Relaxed surfaces of HfTa2C2 (Immm)

Miller indices refer to the conventional cell with roughly a = 3.2 Å, b = 4.4 Å, c = 9.9 Å. A slab's termination, or an adsorbate's site, needn't be the most stable one. Unless it was free, the lattice is the bulk crystal's, which may come from another functional.

A (103) slab (12 C, 6 Hf and 12 Ta atoms), relaxed in r2SCAN:
30
Lattice="4.3367 0 0 -2.1683 6.8805 0 0 0 26.6961" pbc="T T F"
C 0 0.003 7.496
C 2.168 2.307 7.503
Ta 0 2.143 7.711
Hf 2.168 4.587 7.71
Ta 2.168 0.181 7.759
Ta 0 0.013 9.797
C 2.168 0.065 9.924
Hf 2.169 2.362 9.948
C 2.168 4.671 9.902
Ta 0 4.783 9.993
Ta 2.168 4.615 12.065
Hf 2.169 0.126 12.201
C 2.168 2.425 12.219
C 0 4.719 12.198
Ta 0 2.549 12.322
Ta 2.168 2.353 14.374
C 2.168 0.183 14.499
C 0 2.477 14.477
Hf 0 4.776 14.495
Ta 0 0.287 14.631
Ta 2.168 0.119 16.703
Hf 0 2.54 16.748
C 0 0.231 16.794
C 0 4.836 16.772
Ta 2.168 4.889 16.899
Ta 0 4.721 18.938
Hf 0 0.315 18.986
Ta 2.168 2.759 18.985
C 0 2.595 19.193
C 2.168 4.898 19.2

A (011) slab (8 C, 4 Hf and 8 Ta atoms), relaxed in r2SCAN:
20
Lattice="3.2115 0 0 1.6058 5.37 0 0 0 29.4141" pbc="T T F"
Ta 3.211 4.602 7.627
C 1.605 3.259 7.961
Hf 3.212 1.793 8.744
C 1.606 0.222 9.418
Ta 1.606 4.23 10.067
Ta 1.605 0.994 11.451
C 1.605 5.02 12.06
Hf 3.211 3.52 12.766
C 1.606 2.006 13.386
Ta 3.211 0.664 13.972
Ta 1.606 2.722 15.442
C 3.212 1.379 16.028
Hf 3.212 5.236 16.648
C 1.606 3.736 17.354
Ta 3.212 2.391 17.963
Ta 1.606 4.526 19.347
C 3.212 3.164 19.996
Hf 1.606 1.592 20.671
C 3.212 0.127 21.453
Ta 3.212 4.153 21.787

A (010) slab (12 C, 6 Hf and 12 Ta atoms), relaxed in r2SCAN:
30
Lattice="3.2115 0 0 0 9.8255 0 0 0 25.8417" pbc="T T F"
C 1.606 1.726 7.381
C 1.606 8.099 7.381
Ta 0 3.086 7.601
Ta 0 6.739 7.601
Hf 0 0 7.699
Ta 1.606 1.739 9.7
C 0 3.25 9.658
C 0 6.576 9.658
Ta 1.606 8.086 9.7
Hf 1.606 4.913 9.775
C 1.606 1.631 11.849
Ta 0 3.103 11.823
Ta 0 6.722 11.823
C 1.606 8.194 11.849
Hf 0 0 11.9
Hf 1.606 4.913 13.942
Ta 1.606 1.809 14.019
C 0 3.281 13.993
C 0 6.544 13.993
Ta 1.606 8.016 14.019
Hf 0 0 16.067
Ta 0 3.173 16.141
Ta 0 6.652 16.141
C 1.606 1.663 16.184
C 1.606 8.162 16.184
Hf 1.606 4.913 18.143
Ta 1.606 1.826 18.24
Ta 1.606 7.999 18.24
C 0 3.186 18.461
C 0 6.639 18.461

A (001) slab (12 C, 6 Hf and 12 Ta atoms), relaxed in r2SCAN:
30
Lattice="4.3367 0 0 0 6.4231 0 0 0 29.7382" pbc="T T F"
Hf 0 0 7.7
C 0 1.611 9.072
C 0 4.812 9.073
Ta 2.168 1.51 9.348
Ta 2.168 4.911 9.351
Ta 0 3.211 10.515
Ta 0 0.001 10.728
C 2.168 3.213 10.712
C 2.168 6.422 10.833
Hf 2.168 1.614 12.413
Hf 2.168 4.81 12.419
C 2.168 0.002 14.058
C 2.168 3.21 14.053
Ta 0 0 14.21
Ta 0 3.211 14.216
Ta 2.168 1.606 15.522
Ta 2.168 4.817 15.529
C 0 1.607 15.685
C 0 4.816 15.68
Hf 0 0.007 17.319
Hf 0 3.203 17.325
C 0 4.818 18.906
C 0 1.605 19.026
Ta 2.168 4.816 19.011
Ta 2.168 1.606 19.224
Ta 0 3.307 20.39
Ta 0 6.329 20.387
C 2.168 0.005 20.665
C 2.168 3.206 20.666
Hf 2.168 4.817 22.038
